Relaxed structures from a DFT study of NH adsorbed on Si-terminated NbSi2(10-12)

They can include metastable forms and reference structures, such as a clean host or a free molecule. Learned potentials proposed many of the starting structures, and made any amorphous part.

A slab (HNNb27Si60), relaxed in rev-vdW-DF2 with the first 45 atoms held:
89
Lattice="14.3393 0 0 -4.658 10.7008 0 0 0 22.5" pbc="T T F"
Si 10.837 1.617 6
Si 6.56 2.243 6.037
Si -0.275 5.184 6
Si 9.787 5.81 6.037
Si 2.952 8.751 6
Si -1.325 9.377 6.037
Si 13.782 0.504 6.487
Si 2.67 4.071 6.487
Si 5.897 7.638 6.487
Nb 8.364 0.541 6.881
Si 4.105 1.081 6.863
Nb 11.592 4.108 6.881
Si 7.332 4.648 6.863
Nb 0.479 7.674 6.881
Si 10.559 8.215 6.863
Nb 0.284 2.986 7.313
Nb 3.511 6.553 7.313
Nb 6.738 10.12 7.313
Nb 1.702 0.082 7.744
Nb 4.929 3.648 7.744
Nb 8.156 7.215 7.744
Si 9.119 3.031 7.763
Si -1.993 6.598 7.763
Si 1.234 10.165 7.763
Si 12.238 1.901 8.138
Si 1.126 5.468 8.138
Si 4.353 9.035 8.138
Si 6.803 2.023 8.588
Si 2.526 2.649 8.626
Si 10.03 5.59 8.588
Si 5.753 6.216 8.626
Si -1.082 9.157 8.588
Si 8.981 9.783 8.626
Si 9.748 0.911 9.076
Si -1.364 4.478 9.076
Si 1.863 8.045 9.076
Nb 4.331 0.947 9.47
Si 0.071 1.487 9.451
Nb 7.558 4.514 9.47
Si 3.298 5.054 9.451
Nb 10.785 8.081 9.47
Si 6.525 8.621 9.451
Nb 10.589 3.393 9.901
Nb -0.523 6.96 9.901
Nb 2.704 10.526 9.901
Nb 12.009 0.492 10.336
Si 5.086 3.425 10.321
Nb 0.895 4.056 10.311
Si 8.306 6.989 10.322
Nb 4.121 7.628 10.306
Si -2.788 10.558 10.339
Si 8.222 2.307 10.715
Si 11.453 5.869 10.708
Si 0.341 9.429 10.7
Si 2.769 2.451 11.23
Si 12.845 3.061 11.186
Si 5.95 5.997 11.245
Si 1.718 6.624 11.17
Si 9.232 9.553 11.163
Si 4.958 10.202 11.18
Si 5.699 1.326 11.716
Si 8.934 4.884 11.708
Si -2.179 8.436 11.684
Nb 3.542 4.955 12.037
Nb 6.757 8.508 12.044
Nb 0.341 1.36 12.06
Si 10.451 1.909 12.196
Si -0.652 5.467 12.222
Si 2.573 9.039 12.217
Nb 6.576 3.77 12.405
Nb 9.812 7.318 12.405
Nb 3.325 0.22 12.464
Nb 7.964 0.89 12.87
Si 1.164 3.818 12.942
Nb 11.2 4.447 12.852
Si 4.372 7.391 12.937
Nb 0.072 8.041 12.862
Si 12.388 0.155 13.01
Si 4.217 2.641 13.237
Si 7.41 6.181 13.205
Si 9.946 9.663 13.477
Si 12.736 2.545 13.587
Si 8.918 3.293 13.603
Si 1.748 6.227 13.571
Si -2.181 6.854 13.608
Si 4.979 9.787 13.576
Si 1.027 10.441 13.608
N 1.508 0.241 13.656
H 1.559 0.716 14.563

A slab (HNNb27Si60), relaxed in rev-vdW-DF2 with the first 45 atoms held:
89
Lattice="14.3393 0 0 -4.658 10.7008 0 0 0 22.5" pbc="T T F"
Si 10.837 1.617 6
Si 6.56 2.243 6.037
Si -0.275 5.184 6
Si 9.787 5.81 6.037
Si 2.952 8.751 6
Si -1.325 9.377 6.037
Si 13.782 0.504 6.487
Si 2.67 4.071 6.487
Si 5.897 7.638 6.487
Nb 8.364 0.541 6.881
Si 4.105 1.081 6.863
Nb 11.592 4.108 6.881
Si 7.332 4.648 6.863
Nb 0.479 7.674 6.881
Si 10.559 8.215 6.863
Nb 0.284 2.986 7.313
Nb 3.511 6.553 7.313
Nb 6.738 10.12 7.313
Nb 1.702 0.082 7.744
Nb 4.929 3.648 7.744
Nb 8.156 7.215 7.744
Si 9.119 3.031 7.763
Si -1.993 6.598 7.763
Si 1.234 10.165 7.763
Si 12.238 1.901 8.138
Si 1.126 5.468 8.138
Si 4.353 9.035 8.138
Si 6.803 2.023 8.588
Si 2.526 2.649 8.626
Si 10.03 5.59 8.588
Si 5.753 6.216 8.626
Si -1.082 9.157 8.588
Si 8.981 9.783 8.626
Si 9.748 0.911 9.076
Si -1.364 4.478 9.076
Si 1.863 8.045 9.076
Nb 4.331 0.947 9.47
Si 0.071 1.487 9.451
Nb 7.558 4.514 9.47
Si 3.298 5.054 9.451
Nb 10.785 8.081 9.47
Si 6.525 8.621 9.451
Nb 10.589 3.393 9.901
Nb -0.523 6.96 9.901
Nb 2.704 10.526 9.901
Nb 12.001 0.481 10.314
Si 5.091 3.427 10.319
Nb 0.897 4.069 10.311
Si 8.304 7.001 10.333
Nb 4.12 7.632 10.309
Si -2.804 10.555 10.32
Si 8.211 2.298 10.704
Si 11.453 5.863 10.709
Si 0.335 9.434 10.709
Si 2.731 2.433 11.246
Si 12.838 3.056 11.161
Si 1.726 6.632 11.163
Si 9.197 9.556 11.243
Si 4.933 10.192 11.206
Si 5.948 6.013 11.266
Si 5.698 1.327 11.71
Si 8.922 4.898 11.706
Si -2.185 8.46 11.713
Nb 0.319 1.381 12.049
Nb 3.532 4.954 12.047
Nb 6.748 8.525 12.015
Si 10.391 1.952 12.187
Si -0.646 5.497 12.214
Si 2.528 9.037 12.178
Nb 3.354 0.2 12.408
Nb 6.582 3.773 12.407
Nb 9.828 7.323 12.416
Si 12.321 0.594 12.917
Nb 7.954 0.902 12.868
Si 1.184 3.91 12.933
Nb 11.186 4.474 12.871
Nb 0.069 8.033 12.868
Si 4.355 7.499 12.961
Si 4.189 2.637 13.21
Si 7.428 6.201 13.219
Si -3.675 9.763 13.227
Si -1.161 3.032 13.588
Si 8.906 3.33 13.637
Si 1.882 6.388 13.584
Si -2.196 6.872 13.62
Si 1.03 10.436 13.62
Si 5.015 9.84 13.676
N 6.863 9.962 13.817
H 7.31 9.626 14.676
